Relaxed structures from a DFT study of the gas-phase reaction MoOCl4 + cyclo[OSiH2OSiH2OSiH2OSiH2] → MoO(OSiH2OSiH2OSiH2OSiH2Cl)Cl3; second reactant: a molecular model of a siloxane ring of four Si, surface modeled: silica

They can include metastable forms and fragments. Learned potentials proposed many of the starting structures.

A free molecule (4 Cl, 8 H, 1 Mo, 5 O and 4 Si atoms, singlet), relaxed in ωB97X-D3(BJ):
22
pbc="F F F"
Mo 1.847 1.393 0.494
Cl 2.443 -0.317 -0.915
Cl 2.738 0.238 2.269
Cl 0.623 2.512 2.142
O 3.074 2.433 0.23
O 0.571 2.021 -0.66
Si -1.018 2.514 -0.684
H -1.462 2.481 -2.089
H -1.072 3.872 -0.111
O -1.891 1.475 0.213
Si -1.599 0.208 1.189
H -2.499 -0.903 0.809
H -1.768 0.579 2.604
O -0.037 -0.331 0.926
Si 0.297 -1.968 0.933
H -0.596 -2.568 1.949
H 1.712 -2.203 1.236
O -0.1 -2.617 -0.508
Si -0.214 -2.4 -2.113
H 1.108 -2.474 -2.761
H -1.155 -3.401 -2.652
Cl -1.004 -0.545 -2.5

The reactants' complex (4 Cl, 8 H, 1 Mo, 5 O and 4 Si atoms, singlet), relaxed in ωB97X-D3(BJ):
22
pbc="F F F"
Mo -2.413 0.286 1.476
Cl -2.113 2.365 2.357
Cl -1.771 -0.553 3.494
Cl -1.941 -1.748 0.536
Cl -2.284 1.202 -0.619
O -4.027 0.149 1.61
O 1.443 -1.636 0.017
Si 0.953 -2.087 -1.477
H 2.171 -2.473 -2.225
H -0.009 -3.203 -1.394
O 0.225 -0.828 -2.223
Si 0.644 0.716 -2.552
H -0.518 1.399 -3.154
H 1.814 0.732 -3.459
O 1.107 1.47 -1.176
Si 0.783 1.81 0.377
H -0.157 2.93 0.486
H 2.067 2.093 1.051
O 0.139 0.457 1.14
Si 1.101 -0.893 1.417
H 0.414 -1.802 2.341
H 2.371 -0.385 1.977
